Relaxed structures from a DFT study of these cases:
- an O vacancy with added F near the interface of amorphous SiO2 on amorphous InGaZnO4 (model 2)
- an O vacancy near the interface of amorphous SiO2 on amorphous InGaZnO4 (model 2)

They can include metastable forms and reference structures, such as a clean host or a free molecule. Learned potentials proposed many of the starting structures, and made any amorphous part.

A periodic cell (FGa20In20O149Si35Zn20, charge +1), relaxed in r2SCAN:
245
Lattice="11 0 0 0 11 0 0 0 26.7144" pbc="T T T"
In 8.415 5.887 0.087
In 0.001 8.971 0.13
O 3.495 9.097 0.211
O 6.953 1.461 0.268
Zn 8.874 1.052 0.35
O 7.446 3.94 0.488
Zn 10.582 3.532 0.666
O 6.592 7.002 0.656
O 6.846 9.601 0.912
O 9.784 10.514 1.032
Ga 2.524 10.558 1.175
Zn 2.636 7.549 1.264
O 9.69 7.738 1.269
Zn 6.02 0.338 1.482
O 3.913 6.222 1.685
O 1.403 9.179 1.805
O 4.193 0.045 1.887
O 9.572 2.394 1.945
Zn 2.311 2.519 1.943
O 0.999 4.027 2.025
O 9.045 5.323 2.11
O 1.561 0.847 2.159
In 8.477 9.183 2.276
Zn 10.652 6.508 2.4
Zn 10.535 0.684 2.51
In 5.691 6.627 2.546
In 7.853 3.419 2.583
O 3.642 3.372 2.887
O 1.439 6.824 2.918
O 6.546 1.881 3.246
In 2.8 5.232 3.202
O 7.428 7.609 3.432
Ga 4.481 10.21 3.538
O 6.7 5.029 3.613
O 8.882 10.776 3.554
Ga 1.561 8.552 3.664
O 3.456 8.71 3.712
O 6.305 10.182 3.718
In 10.966 3.547 3.775
Ga 8.443 5.953 3.862
Zn 4.785 2.357 4.037
O 0.13 1.595 4.3
Zn 1.864 0.798 4.415
O 9.079 4.067 4.421
O 4.401 6.242 4.403
O 10.017 6.739 4.433
O 3.809 0.608 4.54
Ga 7.313 0.635 4.463
O 0.861 9.981 4.632
O 1.5 4.598 5.038
Zn 6.859 8.646 5.102
Zn 10.016 0.045 5.186
Ga 5.676 5.121 5.318
O 1.744 7.738 5.548
Ga 3.674 7.683 5.46
O 8.595 1.351 5.64
O 4.51 3.617 5.575
O 4.997 8.998 5.923
Ga 2.709 3.604 6.136
In 0.188 6.307 6.137
O 6.619 6.718 6.087
O 8.275 9.563 6.082
O 6.15 0.952 6.203
O 2.305 1.787 6.297
In 9.003 3.246 6.439
O 6.983 4.208 6.393
In 4.29 0.042 6.546
Ga 1.047 9.45 6.486
O 10.948 10.95 6.945
O 3.961 6.653 7.026
O 9.498 5.298 7.108
Zn 7.838 0.391 7.306
Zn 6.117 2.676 7.275
Ga 7.686 5.78 7.308
O 2.663 9.846 7.258
Ga 0.837 1.47 7.439
O 10.857 3.019 7.437
O 10.819 8.296 7.439
Zn 5.549 7.738 7.478
Ga 9 8.824 7.575
O 2.771 4.107 7.891
O 8.005 2.262 8.131
O 1.034 6.077 8.175
O 8.141 7.388 8.334
Ga 2.942 5.949 8.364
O 4.396 0.599 8.588
Zn 0.028 4.469 8.733
O 8.338 10.117 8.776
Zn 3.307 2.494 8.864
O 5.361 3.045 8.999
O 7.152 5.219 9.05
O 5.39 8.743 9.029
O 1.643 1.409 9.091
Ga 0.626 7.798 9.224
In 3.5 9.694 9.184
O 2.539 7.724 9.536
Ga 8.572 2.684 9.816
O 4.137 5.742 9.809
Ga 8.67 6.155 9.796
Ga 5.619 4.627 9.916
O 0.472 9.554 10.032
Zn 9.801 10.556 10.019
O 9.939 1.492 10.149
O 9.458 4.369 10.142
O 10.283 7.049 10.211
In 6.987 8.934 10.311
In 5.235 1.325 10.443
Ga 0.669 1.974 10.522
O 3.648 2.624 10.841
O 1.018 3.807 10.793
O 7.32 2.14 11.093
Ga 3.675 7.066 11.135
O 3.472 10.584 11.061
O 7.846 7.11 11.158
O 6.069 10.614 11.326
O 8.702 9.729 11.517
Ga 2.711 3.908 11.654
O 5.879 4.724 11.744
In 1.545 10.099 11.739
Zn 10.551 4.671 11.891
O 5.282 7.86 11.86
O 0.896 1.087 12.097
O 2.963 5.672 12.239
In 9.635 7.935 12.226
O 2.689 8.256 12.268
In 7.615 0.392 12.447
Zn 6.917 3.383 12.667
O 10.763 6.299 12.822
In 6.667 6.4 12.761
In 4.379 9.641 12.774
Zn 1.447 7.037 13.172
O 0.295 9.041 13.304
O 2.581 3.398 13.423
O 6.164 1.836 13.484
O 8.099 4.749 13.466
O 10.359 3.476 13.576
O 9.028 0.793 13.791
O 8.137 7.589 13.802
O 2.439 10.474 13.793
In 0.941 2.089 13.889
O 5.606 10.475 14.205
In 3.453 5.054 14.267
O 5.28 6.178 14.419
Si 9.191 4.128 14.528
Si 1.135 9.837 14.482
Si 5.615 0.995 14.77
O 0.164 0.053 14.985
Si 9.519 0.029 15.097
O 2.165 6.495 15.068
O 4.161 1.527 15.27
Si 8.166 8.14 15.321
O 8.856 9.583 15.252
O 8.3 3.071 15.379
O 4.04 8.216 15.602
O 1.624 2.433 15.741
O 9.881 5.059 15.687
Si 5.301 7.198 15.715
O 6.624 8.076 15.836
O 1.449 8.909 15.761
O 6.624 1.182 16.043
Si 2.531 7.752 16.043
Si 3.145 2.391 16.163
O 3.826 3.977 16.185
O 9.014 7.345 16.428
O 9.218 0.842 16.452
Si 8.012 1.91 16.459
Si 9.424 5.902 16.999
O 5.05 6.205 16.971
Si 4.636 4.72 17.441
O 2.563 7.476 17.623
O 3.15 1.938 17.704
O 8.161 5.188 17.714
O 5.926 3.865 17.802
O 8.051 2.517 17.957
O 10.532 6.149 18.156
Si 7.429 3.93 18.404
O 0.748 0.776 18.484
O 3.695 4.774 18.728
Si 2.025 1.763 18.842
Si 2.588 7.876 19.189
O 1.416 3.172 19.336
O 9.843 9.801 19.324
O 3.013 9.417 19.447
Si 10.871 0.041 19.644
Si 10.842 6.548 19.703
O 1.127 7.524 19.761
O 2.909 1.05 20.013
O 7.462 4.076 20.002
O 3.662 7.012 20.022
Si 3.83 5.425 20.214
O 9.671 7.425 20.431
O 9.986 1.124 20.486
O 0.122 5.163 20.512
Si 2.588 10.555 20.522
Si 1.253 4.015 20.71
Si 9.28 8.981 20.653
O 0.997 10.449 20.676
O 5.268 5.211 20.868
O 2.655 4.749 21.085
O 7.687 9.06 21.064
Si 6.646 4.519 21.321
Si 9.472 0.548 21.919
O 0.935 2.944 21.873
O 9.856 9.925 21.899
O 7.841 0.533 22.034
O 3.301 10.392 21.957
O 6.268 3.192 22.168
O 7.502 5.528 22.218
Si 7.306 10.012 22.35
O 5.711 9.905 22.615
Si 4.434 10.769 23.003
O 10.177 1.395 23.095
O 4.843 1.287 23.258
Si 0.569 2.21 23.254
O 8.984 7.34 23.433
Si 5.584 2.719 23.522
O 9.729 4.864 23.454
Si 8.4 5.818 23.532
O 1.691 1.079 23.694
O 7.96 9.692 23.789
O 4.365 3.685 24.014
O 1.037 5.919 24.255
O 0.603 3.334 24.407
Si 8.965 8.605 24.436
O 3.675 10.383 24.534
Si 10.89 4.79 24.564
O 6.668 2.672 24.733
O 3.218 7.539 24.763
O 7.626 5.594 24.905
O 10.4 9.096 24.91
Si 2.413 0.731 25.077
Si 2.143 6.391 25.337
O 5.555 8.673 25.41
Si 3.949 8.833 25.432
Si 3.76 3.614 25.516
O 3.008 2.12 25.699
O 2.901 4.963 25.785
O 8.135 8.173 25.799
F 10.171 2.043 26.099
O 10.31 4.955 26.089
O 1.688 10.897 26.208
Si 6.524 2.922 26.345
Si 6.705 8.4 26.536
O 4.976 3.405 26.58
O 1.377 7.121 26.557

A periodic cell (FGa20In20O149Si35Zn20, charge +1), relaxed in HSE06:
245
Lattice="11 0 0 0 11 0 0 0 26.7144" pbc="T T T"
In 10.965 9.021 0.096
O 3.594 9.058 0.148
O 6.764 1.352 0.165
Zn 8.67 1.034 0.4
O 7.179 3.837 0.534
O 6.69 6.845 0.725
O 6.848 9.427 0.848
O 9.731 10.593 0.946
Zn 5.717 10.945 0.853
Zn 10.489 3.916 0.97
Ga 2.53 10.532 1.124
Zn 2.681 7.575 1.224
O 9.771 7.924 1.431
O 9.446 2.386 1.603
O 3.973 6.258 1.711
Zn 2.277 2.603 1.782
O 1.449 9.188 1.797
O 4.178 0.028 1.853
O 9.078 5.284 1.974
O 1.593 0.879 2.103
O 0.97 4.11 2.173
In 8.467 9.261 2.316
Zn 10.562 0.796 2.396
Zn 10.72 6.639 2.419
In 7.869 3.391 2.613
In 5.731 6.657 2.6
O 1.529 6.873 2.944
O 3.491 3.357 2.999
In 2.864 5.29 3.222
O 6.587 2.016 3.43
O 7.48 7.615 3.441
Ga 4.568 10.27 3.522
O 8.916 10.883 3.503
O 6.766 5.062 3.622
Ga 1.654 8.621 3.643
O 3.543 8.764 3.729
Ga 8.501 5.944 3.78
O 6.374 10.175 3.765
Zn 4.782 2.407 4.042
In 0.144 3.663 4.037
O 0.143 1.66 4.183
Zn 1.907 0.853 4.314
O 9.14 4.03 4.339
O 4.457 6.274 4.422
O 10.089 6.637 4.394
O 3.86 0.627 4.543
Ga 7.339 0.667 4.473
O 0.927 10.038 4.61
Zn 10.08 0.11 5.13
O 1.59 4.729 5.146
Zn 6.895 8.656 5.135
Ga 5.743 5.155 5.333
Ga 3.713 7.726 5.47
O 1.784 7.814 5.544
O 4.575 3.675 5.607
O 8.632 1.348 5.662
O 5.037 9.013 5.969
O 6.632 6.73 6.13
O 8.348 9.556 6.06
O 2.299 1.879 6.228
Ga 2.796 3.667 6.182
In 0.241 6.408 6.157
O 6.189 0.958 6.253
In 8.989 3.256 6.407
O 7.047 4.232 6.4
Ga 1.1 9.519 6.47
In 4.347 0.043 6.551
O 0.003 0.008 6.901
O 3.945 6.69 7.035
O 9.542 5.328 7.058
Zn 7.883 0.414 7.318
Zn 6.149 2.703 7.286
O 10.864 3.061 7.34
Ga 7.738 5.81 7.319
O 2.703 9.902 7.272
Ga 0.872 1.532 7.402
O 10.871 8.349 7.431
Zn 5.543 7.736 7.511
Ga 9.043 8.851 7.572
O 2.812 4.149 7.933
O 8.037 2.299 8.141
O 1.038 6.113 8.183
O 8.213 7.403 8.328
Ga 2.946 5.994 8.391
O 4.405 0.639 8.597
Zn 10.937 4.533 8.625
O 8.368 10.13 8.768
Zn 3.321 2.531 8.904
O 5.398 3.09 9.012
O 5.415 8.774 9.044
O 1.633 1.496 9.071
O 7.173 5.276 9.053
Ga 0.638 7.84 9.241
In 3.533 9.721 9.191
O 2.546 7.752 9.542
Ga 8.591 2.71 9.828
O 4.17 5.798 9.813
Ga 8.684 6.204 9.821
Ga 5.644 4.677 9.919
O 0.479 9.593 10.035
Zn 9.798 10.581 10.043
O 9.48 4.404 10.121
O 9.952 1.519 10.155
O 10.288 7.106 10.229
In 6.995 8.972 10.323
In 5.287 1.377 10.417
Ga 0.676 1.994 10.536
O 3.699 2.647 10.866
O 1.033 3.795 10.884
O 7.348 2.162 11.109
O 3.45 10.566 11.065
Ga 3.678 7.076 11.158
O 7.841 7.146 11.175
O 6.069 10.658 11.287
O 8.684 9.745 11.523
Ga 2.726 3.894 11.695
O 5.926 4.762 11.74
In 1.535 10.107 11.746
Zn 10.568 4.67 11.925
O 5.272 7.884 11.879
O 0.901 1.098 12.11
O 2.987 5.665 12.25
In 9.621 7.958 12.252
O 2.671 8.251 12.275
In 7.58 0.397 12.462
Zn 6.91 3.401 12.685
O 10.745 6.318 12.822
In 6.662 6.429 12.777
In 4.345 9.643 12.765
Zn 1.432 7.04 13.184
O 0.277 9.063 13.288
O 6.167 1.843 13.49
O 2.589 3.412 13.462
O 10.326 3.45 13.61
O 8.067 4.726 13.56
O 8.133 7.584 13.827
O 2.418 10.469 13.794
O 8.938 0.659 13.869
In 0.941 2.105 13.899
O 5.581 10.484 14.153
In 3.449 5.078 14.282
O 5.259 6.217 14.41
Si 1.111 9.846 14.478
Si 9.165 4.076 14.587
Si 5.597 0.987 14.751
O 0.145 0.057 14.992
O 2.152 6.5 15.07
O 4.15 1.531 15.241
Si 9.508 10.941 15.159
O 8.311 2.993 15.44
Si 8.141 8.084 15.365
O 8.99 9.441 15.367
O 4.004 8.232 15.601
O 1.632 2.437 15.742
Si 5.277 7.237 15.704
O 1.41 8.901 15.743
O 9.857 4.988 15.756
O 6.574 8.156 15.792
O 6.59 1.12 16.034
Si 2.502 7.762 16.04
Si 3.155 2.402 16.145
O 3.853 3.981 16.161
O 9.171 0.743 16.508
Si 7.975 1.819 16.489
O 8.793 7.17 16.502
O 5.066 6.224 16.947
Si 9.393 5.803 17.079
Si 4.652 4.739 17.415
O 2.533 7.5 17.615
O 3.173 1.945 17.681
O 5.939 3.893 17.788
O 8.282 5.008 17.941
O 7.948 2.372 18.002
O 10.56 6.189 18.13
O 0.754 0.79 18.426
Si 7.392 3.791 18.495
O 3.673 4.811 18.669
Si 2.031 1.767 18.799
Si 2.572 7.915 19.174
O 1.415 3.182 19.273
O 9.87 9.785 19.256
O 2.982 9.454 19.42
Si 10.864 0.051 19.571
Si 10.853 6.557 19.684
O 1.131 7.53 19.766
O 2.897 1.07 19.982
O 3.654 7.051 19.985
O 7.296 3.805 20.098
Si 3.802 5.465 20.15
O 9.935 1.122 20.38
O 9.686 7.427 20.41
O 0.115 5.156 20.472
Si 2.565 10.583 20.51
Si 1.257 4.021 20.642
Si 9.296 8.986 20.587
O 0.969 10.498 20.632
O 5.243 5.257 20.773
O 2.642 4.774 21.025
O 7.71 9.049 20.963
Si 6.483 4.429 21.344
Si 9.423 0.557 21.814
O 0.969 2.933 21.803
O 9.837 9.947 21.837
O 7.809 0.514 21.965
O 3.215 10.41 21.951
O 7.412 5.445 22.152
Si 7.275 9.983 22.242
O 5.878 3.254 22.268
O 5.685 9.883 22.338
O 10.091 1.467 22.966
Si 4.407 10.592 22.996
Si 0.483 2.264 23.163
O 4.803 1.114 23.344
O 9.612 4.886 23.418
O 8.88 7.316 23.371
Si 8.271 5.81 23.457
Si 5.269 2.625 23.596
O 7.864 9.634 23.723
O 1.482 1.212 23.932
O 3.931 3.39 24.166
O 0.45 3.4 24.304
O 0.9 5.958 24.313
Si 8.902 8.575 24.383
O 3.927 9.906 24.371
Si 10.757 4.83 24.527
O 6.392 2.752 24.77
O 7.465 5.551 24.805
O 3.182 7.363 24.803
O 10.315 9.11 24.873
Si 2.024 6.389 25.393
O 5.596 8.273 25.435
Si 4.017 8.644 25.363
Si 1.383 1.207 25.541
Si 3.429 3.558 25.686
O 8.188 8.039 25.781
O 2.733 4.985 25.919
F 10.899 1.616 26.021
O 10.154 4.876 26.051
O 2.353 2.384 26.203
O 1.644 10.79 26.209
Si 6.255 2.84 26.379
Si 6.761 8.176 26.518
O 1.29 7.16 26.605
O 4.685 3.201 26.672
In 8.23 5.628 26.685

A periodic cell (FGa20In20O149Si35Zn20, charge +1), relaxed in HSE06:
245
Lattice="11 0 0 0 11 0 0 0 26.7144" pbc="T T T"
In 8.379 5.446 0.042
O 4.652 3.093 0.051
O 6.786 1.272 0.204
In 0.053 8.836 0.344
Zn 8.725 0.957 0.364
O 7.184 3.753 0.525
Zn 0.183 3.513 0.614
O 6.928 6.85 0.655
O 6.811 9.348 0.933
O 9.714 10.428 1
Ga 2.541 10.548 0.971
Zn 5.764 10.917 1.009
Zn 2.76 7.591 1.244
O 1.535 0.98 1.403
O 9.669 2.345 1.413
O 9.817 7.699 1.462
Zn 2.658 2.491 1.609
O 4.071 6.296 1.716
O 1.553 9.241 1.841
O 4.138 0.046 1.892
O 8.988 5.206 2.058
Zn 10.707 0.751 2.222
O 0.889 4.432 2.229
In 8.513 9.164 2.336
Zn 10.854 6.27 2.361
In 5.865 6.6 2.543
In 8.072 3.31 2.555
O 1.616 6.929 2.921
O 3.449 3.298 3.079
In 2.892 5.287 3.202
O 6.689 2.02 3.408
O 7.522 7.599 3.47
O 8.941 10.822 3.514
Ga 4.561 10.281 3.56
O 6.806 5.041 3.674
Ga 1.702 8.613 3.691
Ga 8.542 5.903 3.797
O 3.578 8.767 3.789
O 6.368 10.186 3.78
O 0.343 1.577 3.953
In 0.223 3.603 3.981
Zn 4.878 2.425 4.063
O 9.226 3.91 4.356
O 4.475 6.246 4.427
O 10.153 6.546 4.381
Ga 7.41 0.643 4.461
O 3.919 0.644 4.621
Zn 1.987 0.863 4.626
O 0.991 10.039 4.649
Zn 10.174 0.116 5.05
O 1.614 4.702 5.165
Zn 6.912 8.64 5.15
Ga 5.781 5.149 5.336
Ga 3.75 7.686 5.483
O 4.616 3.659 5.632
O 1.807 7.796 5.578
O 8.727 1.319 5.65
O 5.08 8.976 6.006
O 8.351 9.53 6.095
Ga 2.837 3.688 6.205
In 0.274 6.362 6.154
O 6.649 6.712 6.167
O 6.265 0.954 6.265
O 2.281 1.914 6.303
In 9.02 3.239 6.414
O 7.085 4.215 6.423
Ga 1.133 9.497 6.515
In 4.473 10.972 6.608
O 0.051 0.022 6.877
O 9.565 5.319 7.082
O 3.959 6.679 7.067
Zn 7.964 0.392 7.306
Zn 6.19 2.693 7.317
Ga 7.759 5.788 7.347
O 2.742 9.908 7.297
O 10.859 3.044 7.418
Ga 0.871 1.529 7.493
O 10.893 8.35 7.469
Zn 5.565 7.704 7.555
Ga 9.059 8.826 7.598
O 2.844 4.146 7.961
O 8.068 2.273 8.156
O 1.052 6.106 8.208
Ga 2.957 5.989 8.423
O 8.226 7.385 8.361
O 4.438 0.627 8.629
Zn 10.921 4.551 8.65
O 8.399 10.115 8.794
Zn 3.342 2.531 8.936
O 5.418 3.082 9.038
O 1.662 1.48 9.139
O 7.182 5.264 9.085
O 5.427 8.776 9.068
In 3.536 9.718 9.23
Ga 0.645 7.83 9.272
O 2.554 7.747 9.577
Ga 8.61 2.699 9.845
O 4.177 5.794 9.848
Ga 5.649 4.671 9.95
Ga 8.685 6.198 9.86
O 0.495 9.587 10.071
Zn 9.815 10.571 10.076
O 9.972 1.51 10.185
O 9.486 4.398 10.158
O 10.295 7.098 10.265
In 7.011 8.977 10.343
In 5.31 1.376 10.446
Ga 0.688 1.993 10.592
O 3.725 2.655 10.901
O 1.045 3.788 10.943
O 7.366 2.157 11.133
O 3.45 10.563 11.103
Ga 3.675 7.072 11.194
O 7.841 7.147 11.211
O 6.079 10.652 11.319
O 8.695 9.745 11.556
Ga 2.743 3.888 11.742
O 5.929 4.763 11.771
In 1.535 10.104 11.792
O 5.266 7.881 11.914
Zn 10.574 4.667 11.964
O 0.899 1.094 12.164
O 2.991 5.664 12.29
In 9.617 7.953 12.292
O 2.666 8.249 12.315
In 7.592 0.396 12.488
Zn 6.907 3.396 12.707
In 6.653 6.432 12.814
In 4.344 9.638 12.799
O 10.741 6.315 12.865
Zn 1.422 7.051 13.232
O 0.269 9.06 13.336
O 6.174 1.835 13.514
O 2.594 3.417 13.511
O 10.314 3.437 13.649
O 8.056 4.721 13.594
O 2.406 10.466 13.844
O 8.914 0.647 13.928
In 0.943 2.109 13.949
O 8.121 7.594 13.868
O 5.558 10.486 14.194
In 3.44 5.096 14.325
O 5.247 6.239 14.456
Si 1.096 9.848 14.528
Si 9.149 4.065 14.619
Si 5.591 0.991 14.779
O 0.129 0.061 15.042
O 2.138 6.51 15.123
Si 9.493 10.939 15.219
O 4.153 1.562 15.266
Si 8.122 8.086 15.409
O 8.99 9.433 15.438
O 8.294 2.994 15.487
O 3.98 8.249 15.659
O 1.637 2.45 15.791
O 9.838 4.982 15.783
Si 5.259 7.261 15.75
O 6.553 8.184 15.827
O 1.387 8.907 15.799
O 6.576 1.117 16.07
Si 2.481 7.771 16.1
Si 3.165 2.427 16.182
O 3.848 4.01 16.206
Si 7.95 1.825 16.54
O 8.736 7.143 16.544
O 9.152 0.751 16.564
O 5.047 6.253 16.999
Si 9.373 5.786 17.108
Si 4.636 4.769 17.468
O 3.195 1.978 17.723
O 2.508 7.512 17.678
O 5.927 3.932 17.835
O 8.298 4.991 18.016
O 7.894 2.376 18.054
O 10.569 6.183 18.12
O 0.768 0.784 18.3
Si 7.365 3.801 18.564
O 3.662 4.825 18.726
Si 1.999 1.776 18.781
O 9.821 9.765 19.014
Si 2.508 7.915 19.242
O 1.349 3.175 19.266
Si 10.776 0.058 19.365
O 2.898 9.452 19.515
Si 10.796 6.559 19.68
O 1.053 7.55 19.81
O 2.796 1.065 20.003
O 9.778 1.163 20.03
O 3.556 7.039 20.078
O 7.236 3.829 20.17
Si 3.754 5.456 20.22
O 9.581 7.458 20.304
Si 9.14 9.017 20.321
O 0.066 5.164 20.483
O 0.786 10.536 20.533
Si 2.388 10.602 20.54
O 7.518 9.058 20.555
Si 1.184 3.992 20.653
O 5.211 5.325 20.846
O 2.591 4.707 21.055
O 7.489 0.573 21.445
Si 9.103 0.679 21.419
Si 6.451 4.49 21.426
O 9.536 10.071 21.552
Si 6.976 10.044 21.75
O 0.833 2.884 21.786
O 5.38 9.994 21.82
O 2.906 10.47 22.05
O 7.446 5.46 22.223
O 5.797 3.392 22.395
O 9.614 1.671 22.585
Si 4.301 10.671 22.814
Si 0.117 2.141 23.016
O 4.737 1.179 23.134
O 8.819 7.478 23.245
O 7.457 9.691 23.277
O 9.755 5.094 23.422
Si 8.361 5.924 23.465
O 0.739 0.731 23.588
Si 5.152 2.64 23.645
Si 8.593 8.847 24.039
O 9.998 9.646 24.232
O 0.19 3.153 24.263
O 3.808 3.283 24.312
O 4.169 9.977 24.254
O 1.128 5.682 24.371
Si 10.838 4.707 24.533
O 3.057 7.609 24.617
Si 0.006 10.818 24.701
O 6.299 2.67 24.81
O 7.658 5.731 24.877
Si 2.191 6.432 25.335
Si 4.019 8.745 25.254
F 9.964 0.9 25.377
O 5.507 8.177 25.546
O 8.12 8.519 25.568
Si 3.416 3.732 25.829
O 3.301 5.346 25.823
O 0.982 10.198 25.797
O 10.285 4.756 26.071
Si 6.225 2.743 26.424
O 2.089 3.167 26.544
Si 6.809 8.198 26.477
O 1.399 7.118 26.579
O 3.491 9.252 26.705
